Relaxed structures from a DFT study of these cases:
- atomic H on the Al-terminated Al3Ti(110) surface; 1.4 H atoms/nm²
- subsurface interstitial H under the Al-terminated Al3Ti(110) surface; 1.4 H atoms/nm²
- inward diffusion of H at the Al-terminated Al3Ti(110) surface; 1.4 H atoms/nm²
- outward diffusion of H at the Al-terminated Al3Ti(110) surface; 1.4 H atoms/nm²
- the transition state for diffusion of H into the Al-terminated Al3Ti(110) surface; 1.4 H atoms/nm²

They can include metastable forms, forms that only their symmetry keeps from distorting, and reference structures, such as a clean host or a free molecule. Many lattices were held, and may come from another functional. Learned potentials proposed many of the starting structures, and made any amorphous part.

A slab (42 Al, 1 H and 12 Ti atoms), relaxed in rev-vdW-DF2 with the first 18 atoms held:
55
Lattice="9.1961 0 0 -4.0263 7.6053 0 0 0 24.3" pbc="T T F"
Al 4.598 0 5.5
Al 6.992 1.268 5.5
Al 0.191 2.535 5.5
Al 2.585 3.803 5.5
Al 4.979 5.07 5.5
Al -1.823 6.338 5.5
Ti 0 0 6.854
Al 2.394 1.268 6.854
Ti 4.789 2.535 6.854
Al -2.013 3.803 6.854
Ti 0.381 5.07 6.854
Al 2.776 6.338 6.854
Al 4.598 0 8.209
Al 6.992 1.268 8.209
Al 0.191 2.535 8.209
Al 2.585 3.803 8.209
Al 4.979 5.07 8.209
Al -1.823 6.338 8.209
Al -0.001 0.002 9.571
Ti 2.394 1.268 9.633
Al 4.79 2.533 9.565
Ti -2.013 3.802 9.635
Al 0.382 5.068 9.565
Ti 2.775 6.338 9.633
Al 6.992 1.269 10.939
Al 0.19 2.537 10.939
Al 2.586 3.801 10.936
Al 4.981 5.068 10.929
Al -1.822 6.335 10.929
Al 0.572 7.604 10.936
Al 2.392 1.267 12.325
Ti 4.786 2.528 12.265
Al -2.012 3.8 12.335
Ti 0.388 5.069 12.265
Al 2.777 6.339 12.325
Ti -4.026 7.604 12.282
Al 6.992 1.265 13.644
Al 0.192 2.533 13.644
Al 2.594 3.803 13.643
Al 4.989 5.067 13.615
Al -1.825 6.328 13.616
Al 0.566 7.598 13.643
Ti 2.39 1.257 15.046
Ti 2.786 6.335 15.046
Ti -2.024 3.822 15.092
Al 4.788 2.504 15.165
Al 0.407 5.053 15.165
Al -4.015 7.584 15.204
Al 4.874 5.036 16.221
Al -1.736 6.405 16.221
Al 7.008 1.269 16.291
Al 0.18 2.523 16.291
Al 2.557 3.751 16.294
Al 0.629 7.599 16.294
H -2.546 4.81 16.737

A slab (42 Al, 1 H and 12 Ti atoms), relaxed in rev-vdW-DF2 with the first 18 atoms held:
55
Lattice="9.1961 0 0 -4.0263 7.6053 0 0 0 24.3" pbc="T T F"
Al 4.598 0 5.5
Al 6.992 1.268 5.5
Al 0.191 2.535 5.5
Al 2.585 3.803 5.5
Al 4.979 5.07 5.5
Al -1.823 6.338 5.5
Ti 0 0 6.854
Al 2.394 1.268 6.854
Ti 4.789 2.535 6.854
Al -2.013 3.803 6.854
Ti 0.381 5.07 6.854
Al 2.776 6.338 6.854
Al 4.598 0 8.209
Al 6.992 1.268 8.209
Al 0.191 2.535 8.209
Al 2.585 3.803 8.209
Al 4.979 5.07 8.209
Al -1.823 6.338 8.209
Ti 2.393 1.268 9.634
Al 4.787 2.538 9.567
Ti -2.013 3.804 9.633
Al 0.382 5.07 9.568
Ti 2.777 6.335 9.634
Al 5.169 7.604 9.568
Al 6.99 1.263 10.926
Al 0.184 2.535 10.941
Al 2.586 3.8 10.939
Al 4.98 5.068 10.939
Al -1.819 6.342 10.941
Al 0.577 7.604 10.925
Al 2.374 1.28 12.323
Ti 4.795 2.523 12.281
Al -2.013 3.827 12.323
Ti 0.387 5.078 12.281
Al 2.778 6.333 12.321
Ti 5.159 7.605 12.281
Al 7.032 1.315 13.603
Al 2.59 3.798 13.647
Al 4.98 5.064 13.647
Al 0.511 7.6 13.603
Al 0.209 2.544 13.653
Al -1.839 6.327 13.653
H 5.97 0.304 14.843
Ti 2.405 1.258 15.05
Ti 7.186 3.79 15.05
Ti 2.776 6.34 15.05
Al 0.004 0 15.204
Al 4.776 2.561 15.211
Al 0.381 5.068 15.203
Al 7.014 1.296 16.335
Al 0.214 2.536 16.302
Al 2.59 3.796 16.31
Al 4.983 5.063 16.31
Al -1.836 6.319 16.302
Al 0.537 7.604 16.336

A slab (42 Al, 1 H and 12 Ti atoms), relaxed in rev-vdW-DF2 with the first 18 atoms held:
55
Lattice="9.1961 0 0 -4.0263 7.6053 0 0 0 24.3" pbc="T T F"
Al 4.598 0 5.5
Al 6.992 1.268 5.5
Al 0.191 2.535 5.5
Al 2.585 3.803 5.5
Al 4.979 5.07 5.5
Al -1.823 6.338 5.5
Ti 0 0 6.854
Al 2.394 1.268 6.854
Ti 4.789 2.535 6.854
Al -2.013 3.803 6.854
Ti 0.381 5.07 6.854
Al 2.776 6.338 6.854
Al 4.598 0 8.209
Al 6.992 1.268 8.209
Al 0.191 2.535 8.209
Al 2.585 3.803 8.209
Al 4.979 5.07 8.209
Al -1.823 6.338 8.209
Al -0.003 0.005 9.565
Ti 2.395 1.267 9.632
Al 4.786 2.54 9.565
Ti -2.014 3.804 9.634
Al 0.387 5.059 9.566
Ti 2.775 6.339 9.633
Al 6.993 1.282 10.934
Al 0.196 2.532 10.949
Al 2.584 3.796 10.949
Al 4.966 5.078 10.933
Al -1.824 6.325 10.925
Al 0.582 7.599 10.925
Ti 9.189 0.004 12.267
Al 2.446 1.17 12.294
Ti 4.789 2.543 12.267
Al 7.151 3.838 12.315
Ti 0.378 5.076 12.27
Al 2.764 6.383 12.315
Al 6.956 1.264 13.643
Al 0.059 2.576 13.631
Al 2.624 3.933 13.63
Al 5.001 5.098 13.642
Al -1.82 6.341 13.65
Al 0.568 7.604 13.649
H 1.822 2.347 13.742
Ti 2.391 1.273 15.042
Ti 7.175 3.813 15.047
Ti 2.77 6.35 15.046
Al -0.01 0.019 15.191
Al 4.778 2.554 15.191
Al 0.374 5.082 15.198
Al 4.597 0.003 16.302
Al 6.979 1.282 16.294
Al 0.171 2.549 16.308
Al 2.583 3.826 16.307
Al 4.973 5.09 16.294
Al -1.825 6.341 16.303

A slab (42 Al, 1 H and 12 Ti atoms), relaxed in rev-vdW-DF2 with the first 18 atoms held:
55
Lattice="9.1961 0 0 -4.0263 7.6053 0 0 0 24.3" pbc="T T F"
Al 4.598 0 5.5
Al 6.992 1.268 5.5
Al 0.191 2.535 5.5
Al 2.585 3.803 5.5
Al 4.979 5.07 5.5
Al -1.823 6.338 5.5
Ti 0 0 6.854
Al 2.394 1.268 6.854
Ti 4.789 2.535 6.854
Al -2.013 3.803 6.854
Ti 0.381 5.07 6.854
Al 2.776 6.338 6.854
Al 4.598 0 8.209
Al 6.992 1.268 8.209
Al 0.191 2.535 8.209
Al 2.585 3.803 8.209
Al 4.979 5.07 8.209
Al -1.823 6.338 8.209
Al -0.001 0.001 9.565
Ti 2.395 1.265 9.635
Al 4.787 2.537 9.561
Ti -2.012 3.801 9.635
Al 0.38 5.071 9.565
Ti 2.772 6.343 9.63
Al 6.997 1.263 10.938
Al 0.19 2.533 10.938
Al 2.579 3.804 10.93
Al 4.98 5.075 10.93
Al -1.822 6.336 10.937
Al 0.571 7.598 10.938
Ti 0.001 -0.001 12.272
Al 2.387 1.272 12.333
Ti 4.787 2.537 12.272
Al -2.014 3.811 12.333
Ti 0.38 5.069 12.272
Al 2.771 6.343 12.324
Al 0.167 2.508 13.645
H 4.273 3.509 13.648
Al -1.788 6.342 13.646
Al 4.604 0.005 13.654
Al 6.984 1.264 13.653
Al 2.484 3.831 13.659
Al 5.012 5.17 13.658
Ti 2.784 6.321 15.045
Ti 2.397 1.251 15.065
Ti -2.001 3.791 15.064
Al 0.004 0.004 15.203
Al 0.375 5.069 15.203
Al 4.828 2.458 15.28
Al 7.02 1.23 16.319
Al 0.201 2.534 16.302
Al 2.606 3.784 16.292
Al 4.98 5.041 16.292
Al -1.829 6.328 16.303
Al 0.586 7.561 16.32

A slab (42 Al, 1 H and 12 Ti atoms), relaxed in rev-vdW-DF2 with the first 18 atoms held:
55
Lattice="9.1961 0 0 -4.0263 7.6053 0 0 0 24.3" pbc="T T F"
Al 4.598 0 5.5
Al 6.992 1.268 5.5
Al 0.191 2.535 5.5
Al 2.585 3.803 5.5
Al 4.979 5.07 5.5
Al -1.823 6.338 5.5
Ti 0 0 6.854
Al 2.394 1.268 6.854
Ti 4.789 2.535 6.854
Al -2.013 3.803 6.854
Ti 0.381 5.07 6.854
Al 2.776 6.338 6.854
Al 4.598 0 8.209
Al 6.992 1.268 8.209
Al 0.191 2.535 8.209
Al 2.585 3.803 8.209
Al 4.979 5.07 8.209
Al -1.823 6.338 8.209
Al -0.001 0.014 9.562
Ti 2.397 1.273 9.639
Al 4.787 2.535 9.566
Ti 7.176 3.802 9.639
Al 0.368 5.078 9.562
Ti 2.779 6.331 9.644
Al 4.596 -0.001 10.935
Al 6.992 1.268 10.936
Al 0.179 2.528 10.939
Al 2.544 3.802 10.905
Al 5 5.102 10.905
Al -1.812 6.342 10.939
Al 2.386 1.27 12.331
Ti 4.787 2.535 12.272
Al -2.012 3.809 12.331
Ti 0.387 5.065 12.274
Al 2.75 6.382 12.338
Ti 5.168 7.596 12.274
H 3.954 4.108 12.477
Al 0.166 2.518 13.64
Al -1.798 6.346 13.64
Al 4.598 0.007 13.653
Al 6.983 1.27 13.653
Al 2.502 3.811 13.706
Al 5.014 5.142 13.706
Ti 2.393 1.283 15.047
Ti 7.17 3.811 15.048
Ti 2.774 6.338 15.051
Al -0.008 0.023 15.208
Al 4.785 2.54 15.212
Al 0.365 5.089 15.209
Al 4.593 0.012 16.306
Al 6.984 1.277 16.306
Al 0.184 2.555 16.295
Al 2.586 3.81 16.331
Al 4.971 5.073 16.331
Al -1.837 6.354 16.294

A slab (42 Al, 1 H and 12 Ti atoms), relaxed in rev-vdW-DF2 with the first 18 atoms held:
55
Lattice="9.1961 0 0 -4.0263 7.6053 0 0 0 24.3" pbc="T T F"
Al 4.598 0 5.5
Al 6.992 1.268 5.5
Al 0.191 2.535 5.5
Al 2.585 3.803 5.5
Al 4.979 5.07 5.5
Al -1.823 6.338 5.5
Ti 0 0 6.854
Al 2.394 1.268 6.854
Ti 4.789 2.535 6.854
Al -2.013 3.803 6.854
Ti 0.381 5.07 6.854
Al 2.776 6.338 6.854
Al 4.598 0 8.209
Al 6.992 1.268 8.209
Al 0.191 2.535 8.209
Al 2.585 3.803 8.209
Al 4.979 5.07 8.209
Al -1.823 6.338 8.209
Al 4.836 2.515 9.528
Al 0.004 0 9.566
Ti 7.181 3.8 9.637
Al 0.353 5.087 9.553
Ti 2.774 6.345 9.627
Ti 2.41 1.277 9.682
Al 6.985 1.257 10.937
Al 0.175 2.532 10.941
Al 2.509 3.934 10.923
Al 4.962 5.06 10.932
Al -1.836 6.315 10.943
Al 0.586 7.557 10.933
H 3.18 2.214 11.16
Ti 4.73 2.502 12.242
Al 7.152 3.773 12.329
Ti 0.357 5.047 12.273
Al 2.752 6.349 12.339
Ti 5.143 7.582 12.267
Al 2.351 1.116 12.418
Al 6.966 1.252 13.646
Al 0.165 2.51 13.644
Al 2.552 3.788 13.645
Al 4.946 5.047 13.64
Al -1.846 6.275 13.667
Al 0.553 7.574 13.653
Ti 7.163 3.78 15.048
Ti 2.756 6.319 15.045
Ti 2.377 1.247 15.068
Al 4.77 2.514 15.198
Al 0.362 5.048 15.197
Al 5.15 7.582 15.2
Al 6.975 1.247 16.295
Al 0.17 2.517 16.295
Al 2.568 3.784 16.294
Al 4.961 5.048 16.291
Al -1.842 6.312 16.312
Al 0.556 7.582 16.301

A slab (42 Al, 1 H and 12 Ti atoms), relaxed in rev-vdW-DF2 with the first 18 atoms held:
55
Lattice="9.1961 0 0 -4.0263 7.6053 0 0 0 24.3" pbc="T T F"
Al 4.598 0 5.5
Al 6.992 1.268 5.5
Al 0.191 2.535 5.5
Al 2.585 3.803 5.5
Al 4.979 5.07 5.5
Al -1.823 6.338 5.5
Ti 0 0 6.854
Al 2.394 1.268 6.854
Ti 4.789 2.535 6.854
Al -2.013 3.803 6.854
Ti 0.381 5.07 6.854
Al 2.776 6.338 6.854
Al 4.598 0 8.209
Al 6.992 1.268 8.209
Al 0.191 2.535 8.209
Al 2.585 3.803 8.209
Al 4.979 5.07 8.209
Al -1.823 6.338 8.209
Al 9.194 0.001 9.569
Ti 2.39 1.26 9.629
Al 4.785 2.537 9.569
Ti -2.01 3.801 9.639
Al 0.36 5.097 9.56
Ti 2.775 6.342 9.64
Al 4.605 -0.001 10.941
Al 7 1.264 10.941
Al 0.208 2.535 10.945
Al 2.549 3.858 10.876
Al 4.982 5.071 10.944
Al -1.827 6.32 10.94
Al 2.42 1.139 12.344
Ti 4.785 2.529 12.279
Al -2.009 3.794 12.34
Ti 0.378 5.071 12.282
Al 2.775 6.342 12.344
Ti 5.169 7.604 12.279
H 3.076 2.968 12.358
Al 0.208 2.531 13.65
Al 7 1.266 13.655
Al 4.982 5.075 13.665
Al -1.823 6.312 13.671
Al 0.578 7.6 13.671
Al 2.511 3.888 13.777
Ti 2.388 1.266 15.083
Ti -2.013 3.807 15.062
Ti 2.77 6.347 15.074
Al 9.191 0.005 15.203
Al 4.777 2.551 15.208
Al 0.366 5.094 15.241
Al 4.589 0.022 16.323
Al 6.985 1.282 16.309
Al 0.188 2.543 16.31
Al 4.98 5.075 16.321
Al -1.833 6.351 16.327
Al 2.588 3.803 16.384

A slab (42 Al, 1 H and 12 Ti atoms), relaxed in rev-vdW-DF2 with the first 18 atoms held:
55
Lattice="9.1961 0 0 -4.0263 7.6053 0 0 0 24.3" pbc="T T F"
Al 4.598 0 5.5
Al 6.992 1.268 5.5
Al 0.191 2.535 5.5
Al 2.585 3.803 5.5
Al 4.979 5.07 5.5
Al -1.823 6.338 5.5
Ti 0 0 6.854
Al 2.394 1.268 6.854
Ti 4.789 2.535 6.854
Al -2.013 3.803 6.854
Ti 0.381 5.07 6.854
Al 2.776 6.338 6.854
Al 4.598 0 8.209
Al 6.992 1.268 8.209
Al 0.191 2.535 8.209
Al 2.585 3.803 8.209
Al 4.979 5.07 8.209
Al -1.823 6.338 8.209
Ti 2.394 1.266 9.633
Al 4.789 2.534 9.567
Ti -2.013 3.803 9.636
Al 0.382 5.07 9.566
Ti 2.776 6.338 9.632
Al -4.026 7.605 9.567
Al 6.993 1.27 10.938
Al 0.189 2.536 10.937
Al 2.584 3.801 10.932
Al 4.981 5.068 10.935
Al -1.822 6.336 10.935
Al 0.571 7.604 10.932
Al 2.395 1.261 12.324
Ti 4.785 2.535 12.268
Al 7.179 3.803 12.337
Ti 0.378 5.067 12.268
Al 2.775 6.335 12.322
Ti 5.169 7.603 12.27
Al 4.598 0.009 13.63
Al 6.991 1.27 13.64
Al 0.196 2.534 13.641
Al 2.604 3.785 13.633
Al 4.981 5.071 13.636
Al -1.826 6.343 13.639
Ti 2.402 1.242 15.046
Ti 2.761 6.334 15.045
Al 9.154 0.006 15.144
Ti -1.988 3.828 15.091
Al 0.449 5.033 15.078
Al 4.795 2.531 15.19
Al 6.988 1.271 16.298
Al 0.218 2.469 16.295
Al 2.573 3.78 16.29
H -0.965 4.824 16.33
Al 4.928 5.09 16.287
Al -1.905 6.408 16.316
Al 0.576 7.59 16.274

A slab (42 Al, 1 H and 12 Ti atoms), relaxed in rev-vdW-DF2 with the first 18 atoms held:
55
Lattice="9.1961 0 0 -4.0263 7.6053 0 0 0 24.3" pbc="T T F"
Al 4.598 0 5.5
Al 6.992 1.268 5.5
Al 0.191 2.535 5.5
Al 2.585 3.803 5.5
Al 4.979 5.07 5.5
Al -1.823 6.338 5.5
Ti 0 0 6.854
Al 2.394 1.268 6.854
Ti 4.789 2.535 6.854
Al -2.013 3.803 6.854
Ti 0.381 5.07 6.854
Al 2.776 6.338 6.854
Al 4.598 0 8.209
Al 6.992 1.268 8.209
Al 0.191 2.535 8.209
Al 2.585 3.803 8.209
Al 4.979 5.07 8.209
Al -1.823 6.338 8.209
Al 0.001 0 9.566
Ti 2.396 1.267 9.632
Al 4.789 2.536 9.566
Ti -2.013 3.803 9.632
Al 0.382 5.071 9.566
Ti 2.776 6.338 9.636
Al 4.6 0 10.935
Al 6.995 1.265 10.936
Al 0.194 2.535 10.932
Al 2.586 3.805 10.938
Al 4.978 5.071 10.939
Al -1.82 6.338 10.933
Ti 0.003 0.002 12.269
Al 2.4 1.262 12.322
Ti 4.791 2.534 12.269
Al -2.009 3.801 12.322
Ti 0.387 5.071 12.27
Al 2.778 6.341 12.339
Al 4.596 0.005 13.639
Al 6.993 1.264 13.638
Al 0.195 2.508 13.633
Al 2.585 3.796 13.644
Al 4.978 5.072 13.642
Al -1.828 6.34 13.632
Ti 2.412 1.243 15.046
Ti -1.998 3.81 15.046
Al 4.81 2.569 15.134
Al 0.379 4.981 15.08
Ti 2.739 6.328 15.093
Al 5.169 7.592 15.187
Al 4.584 0.115 16.317
Al 7.006 1.319 16.288
Al 0.217 2.524 16.291
Al 2.627 3.733 16.299
Al 4.98 5.067 16.299
H 1.325 6.053 16.32
Al -1.811 6.321 16.274

A slab (42 Al, 1 H and 12 Ti atoms), relaxed in rev-vdW-DF2 with the first 18 atoms held:
55
Lattice="9.1961 0 0 -4.0263 7.6053 0 0 0 24.3" pbc="T T F"
Al 4.598 0 5.5
Al 6.992 1.268 5.5
Al 0.191 2.535 5.5
Al 2.585 3.803 5.5
Al 4.979 5.07 5.5
Al -1.823 6.338 5.5
Ti 0 0 6.854
Al 2.394 1.268 6.854
Ti 4.789 2.535 6.854
Al -2.013 3.803 6.854
Ti 0.381 5.07 6.854
Al 2.776 6.338 6.854
Al 4.598 0 8.209
Al 6.992 1.268 8.209
Al 0.191 2.535 8.209
Al 2.585 3.803 8.209
Al 4.979 5.07 8.209
Al -1.823 6.338 8.209
Al 0.002 0.001 9.562
Ti 2.396 1.268 9.629
Al 4.791 2.535 9.56
Ti -2.013 3.802 9.637
Al 0.381 5.072 9.578
Ti 2.777 6.339 9.623
Al 4.601 0.001 10.939
Al 6.996 1.272 10.932
Al 0.19 2.542 10.94
Al 2.586 3.802 10.933
Al 4.988 5.069 10.931
Al -1.816 6.339 10.939
Ti 0.007 0.004 12.26
Al 2.378 1.278 12.31
Ti 4.794 2.542 12.258
Al -2 3.81 12.34
Ti 0.406 5.087 12.322
Al 2.82 6.332 12.285
Al 4.546 0.101 13.633
Al 6.979 1.255 13.631
Al 2.611 3.745 13.632
Al 4.97 5.057 13.635
Al -1.845 6.339 13.645
Al 0.181 2.529 13.655
H 1.092 5.826 13.972
Ti 2.358 1.236 15.033
Ti 2.673 6.286 15.003
Ti 7.151 3.778 15.068
Al 5.113 7.565 15.139
Al 4.76 2.527 15.196
Al 0.306 4.99 15.453
Al 4.531 0.006 16.304
Al 6.941 1.217 16.284
Al 0.158 2.439 16.313
Al 2.552 3.742 16.294
Al 4.918 5.047 16.288
Al -1.89 6.34 16.3
